Relaxed surfaces of GeP2Zn2Te (I-4m2)

Miller indices refer to the conventional cell with roughly a = 4.0 Å, c = 16.8 Å. A slab's termination, or an adsorbate's site, needn't be the most stable one. Unless it was free, the lattice is the bulk crystal's, which may come from another functional.

A (116) slab (6 Ge, 12 P, 6 Te and 12 Zn atoms), relaxed in r2SCAN+rVV10:
36
Lattice="5.5777 0 0 0 11.9778 0 0 0 24.5828" pbc="T T F"
Te 4.134 10.376 6.863
P 4.273 5.973 7.045
P 4.012 2.297 7.417
Zn 5.149 8.072 7.526
Zn 5.339 0.438 7.866
Ge 5.263 4.175 7.921
Zn 2.877 6.017 8.965
Te 1.553 8.281 9.142
Zn 2.995 10.468 9.241
P 1.448 0.266 9.44
Ge 2.814 2.186 9.433
P 1.491 4.164 9.375
Zn 0.032 4.121 11.233
Te 4.244 6.321 11.215
P 4.278 10.341 11.245
P 4.255 2.215 11.345
Zn 0.13 8.472 11.333
Ge 0.083 0.286 11.395
Zn 2.919 2.137 13.25
P 1.466 8.394 13.238
Ge 2.871 10.323 13.188
P 1.489 0.268 13.338
Zn 2.821 6.488 13.349
Te 1.455 4.288 13.368
P 4.237 10.343 15.143
P 4.279 6.445 15.207
Ge 0.025 8.423 15.15
Zn 0.206 0.141 15.342
Te 4.342 2.328 15.441
Zn 0.088 4.592 15.617
Ge 2.475 6.434 16.662
Zn 2.551 10.171 16.717
Zn 2.36 2.537 17.057
P 1.223 8.312 17.166
P 1.484 4.636 17.537
Te 1.345 0.233 17.719

A (100) slab (6 Ge, 12 P, 6 Te and 12 Zn atoms), relaxed in r2SCAN+rVV10:
36
Lattice="3.944 0 0 0 17.1427 0 0 0 24.1201" pbc="T T F"
Te 1.972 13.04 6.76
P 1.972 1.108 6.929
P 1.972 7.459 7.065
Zn 0 6.38 7.485
Zn 0 11.655 7.613
Ge 0 0.086 7.699
Te 0 4.117 8.821
Zn 1.972 2.405 9.01
Ge 1.972 8.605 9.017
Zn 1.972 14.352 9.03
P 0 9.968 9.163
P 0 15.611 9.308
Zn 0 5.859 10.864
P 1.972 7.162 10.907
P 1.972 1.219 11.046
Zn 0 11.139 11.175
Te 1.972 12.834 11.178
Ge 0 16.994 11.228
Zn 1.972 2.567 12.945
Te 0 4.262 12.942
Ge 1.972 8.423 12.892
P 0 9.79 13.074
P 0 15.734 13.213
Zn 1.972 14.43 13.256
P 1.972 7.04 14.812
P 1.972 1.396 14.957
Ge 0 0.033 15.103
Zn 0 5.781 15.09
Zn 0 10.976 15.11
Te 1.972 12.688 15.299
Ge 1.972 8.658 16.421
Zn 1.972 3.083 16.507
Zn 1.972 14.951 16.635
P 0 16.03 17.055
P 0 9.68 17.191
Te 0 4.468 17.36

A (101) slab (4 Ge, 8 P, 4 Te and 8 Zn atoms), relaxed in r2SCAN+rVV10 with the first 8 atoms held:
24
Lattice="3.944 0 0 -1.972 8.7953 0 0 0 28.6019" pbc="T T F"
Zn 1.972 1.218 12.144
Te 0 2.85 12.52
Ge 1.972 7.027 13.481
P 0 8.348 13.785
Zn 0 4.04 14.817
P 1.972 5.263 15.099
Zn 1.972 0.333 15.988
Te 0 1.966 16.363
P 1.972 7.385 7.43
Zn 0 6.278 7.543
Te 0 3.771 8.366
Zn 1.972 2.253 8.795
Ge 1.972 7.868 9.645
P 1.972 0.362 10.022
Zn 0 4.891 10.878
P 1.972 6.125 11.258
Ge 1.972 6.177 17.265
P 0 7.496 17.664
Zn 0 3.009 18.779
P 1.972 4.346 18.786
Zn 0 8.384 19.866
Te 0 1.146 20.609
Ge 1.972 5.679 20.65
P 0 6.552 21.574

A (001) slab (4 Ge, 8 P, 4 Te and 8 Zn atoms), relaxed in r2SCAN+rVV10:
24
Lattice="5.5777 0 0 0 5.5777 0 0 0 31.4027" pbc="T T F"
Te 1.394 1.394 6.909
Zn 2.508 0.281 8.843
Zn 0.281 2.508 8.843
P 4.183 1.394 10.038
P 1.394 4.183 10.038
Ge 2.796 2.796 11.411
Ge 5.57 5.57 11.411
P 1.394 1.394 12.765
P 4.183 4.183 12.779
Zn 2.784 0.005 14.025
Zn 0.005 2.784 14.025
Te 4.183 1.394 15.701
Te 1.394 4.183 15.701
Zn 2.794 2.794 17.378
Zn 5.573 5.573 17.378
P 1.394 1.394 18.624
P 4.183 4.183 18.638
Ge 2.781 0.008 19.991
Ge 0.008 2.781 19.991
P 4.183 1.394 21.365
P 1.394 4.183 21.365
Zn 3.07 3.07 22.559
Zn 5.297 5.297 22.559
Te 4.183 4.183 24.494
